Relaxed crystal structures

HfTiPt4Zn2 (P4/mmm), relaxed in r2SCAN:
{"group": "P4/mmm", "cell": {"a": 4.011, "c": 7.593}, "sites": [["Ti", "1a", 0, 0, 0], ["Hf", "1d", 0.5, 0.5, 0.5], ["Zn", "1b", 0, 0, 0.5], ["Zn", "1c", 0.5, 0.5, 0], ["Pt", "4i", 0, 0.5, 0.243]]}

HfTiPt4Zn2 (P4/mmm), relaxed in PBEsol:
{"group": "P4/mmm", "cell": {"a": 3.978, "c": 7.591}, "sites": [["Ti", "1a", 0, 0, 0], ["Hf", "1d", 0.5, 0.5, 0.5], ["Zn", "1b", 0, 0, 0.5], ["Zn", "1c", 0.5, 0.5, 0], ["Pt", "4i", 0, 0.5, 0.2428]]}

TiTaPt4Zn2 (P4/mmm), relaxed in r2SCAN:
{"group": "P4/mmm", "cell": {"a": 3.972, "c": 7.591}, "sites": [["Ti", "1a", 0, 0, 0], ["Ta", "1d", 0.5, 0.5, 0.5], ["Zn", "1b", 0, 0, 0.5], ["Zn", "1c", 0.5, 0.5, 0], ["Pt", "4i", 0, 0.5, 0.2453]]}

TiWIr2Pt2Zn2 (P-4m2), relaxed in r2SCAN:
{"group": "P-4m2", "cell": {"a": 3.957, "c": 7.419}, "sites": [["Ti", "1a", 0, 0, 0], ["W", "1c", 0.5, 0.5, 0.5], ["Zn", "1d", 0, 0, 0.5], ["Zn", "1b", 0.5, 0.5, 0], ["Ir", "2g", 0, 0.5, 0.2613], ["Pt", "2g", 0, 0.5, 0.7589]]}

TiPt4Zn2Al (P4/mmm), relaxed in PBEsol:
{"group": "P4/mmm", "cell": {"a": 3.957, "c": 7.291}, "sites": [["Ti", "1a", 0, 0, 0], ["Al", "1d", 0.5, 0.5, 0.5], ["Zn", "1b", 0, 0, 0.5], ["Zn", "1c", 0.5, 0.5, 0], ["Pt", "4i", 0, 0.5, 0.2534]]}

Hf2TiPt3Zn3 (P63/mmc), relaxed in r2SCAN:
{"group": "P6_3/mmc", "cell": {"a": 4.41, "c": 17.119}, "sites": [["Ti", "2a", 0, 0, 0], ["Hf", "4e", 0, 0, 0.1621], ["Pt", "2c", "1/3", "2/3", 0.25], ["Zn", "2d", "1/3", "2/3", 0.75], ["Zn", "4f", "1/3", "2/3", 0.0768], ["Pt", "4f", "1/3", "2/3", 0.5817]]}

Hf2TiIr3Zn3 (Cmcm), relaxed in r2SCAN:
{"group": "Cmcm", "cell": {"a": 4.191, "b": 9.098, "c": 15.317}, "sites": [["Ti", "4c", 0, 0.7188, 0.25], ["Hf", "8f", 0, 0.2855, 0.0843], ["Ir", "4c", 0, 0.3951, 0.25], ["Ir", "8f", 0, 0.6008, 0.0867], ["Zn", "4a", 0, 0, 0], ["Zn", "8f", 0, -0.0006, 0.1685]]}

Hf2TiPt3Zn3 (Cmcm), relaxed in PBEsol:
{"group": "Cmcm", "cell": {"a": 4.294, "b": 8.788, "c": 15.492}, "sites": [["Ti", "4c", 0, 0.7135, 0.25], ["Hf", "8f", 0, 0.2997, 0.0829], ["Pt", "4c", 0, 0.3945, 0.25], ["Pt", "8f", 0, 0.6132, 0.0882], ["Zn", "4a", 0, 0, 0], ["Zn", "8f", 0, 0.0026, 0.1683]]}

Hf2TiPt2AuZn3 (Cmcm), relaxed in PBEsol:
{"group": "Cmcm", "cell": {"a": 4.306, "b": 8.74, "c": 15.769}, "sites": [["Ti", "4c", 0, 0.7056, 0.25], ["Hf", "8f", 0, 0.3046, 0.079], ["Au", "4c", 0, 0.3916, 0.25], ["Pt", "8f", 0, 0.6193, 0.0885], ["Zn", "4a", 0, 0, 0], ["Zn", "8f", 0, 0.0044, 0.1672]]}

Hf2TiPt3Zn3 (Cmcm), relaxed in r2SCAN:
{"group": "Cmcm", "cell": {"a": 4.315, "b": 8.851, "c": 15.569}, "sites": [["Ti", "4c", 0, 0.7134, 0.25], ["Hf", "8f", 0, 0.2999, 0.083], ["Pt", "4c", 0, 0.3942, 0.25], ["Pt", "8f", 0, 0.6134, 0.0881], ["Zn", "4a", 0, 0, 0], ["Zn", "8f", 0, 0.0022, 0.1682]]}

Hf2TiPt3Zn3 (Pnma), relaxed in r2SCAN:
{"group": "Pnma", "cell": {"a": 6.337, "b": 12.659, "c": 7.498}, "sites": [["Ti", "4c", 0.0106, 0.25, 0.6861], ["Hf", "8d", 0.0212, 0.5838, 0.6848], ["Zn", "4c", 0.1417, 0.25, 0.0593], ["Zn", "8d", 0.1417, 0.5835, 0.0608], ["Pt", "4c", 0.7332, 0.25, 0.1047], ["Pt", "8d", 0.738, 0.5852, 0.1135]]}

Hf2TiPt3Zn3 (Cmcm), relaxed in r2SCAN:
{"group": "Cmcm", "cell": {"a": 4.313, "b": 26.316, "c": 5.224}, "sites": [["Ti", "4c", 0, 0.7655, 0.25], ["Hf", "4c", 0, 0.1021, 0.25], ["Hf", "4c", 0, 0.4298, 0.25], ["Pt", "4c", 0, 0.2089, 0.25], ["Pt", "4c", 0, 0.5375, 0.25], ["Pt", "4c", 0, 0.8661, 0.25], ["Zn", "4a", 0, 0, 0], ["Zn", "8f", 0, 0.3263, 0.0044]]}
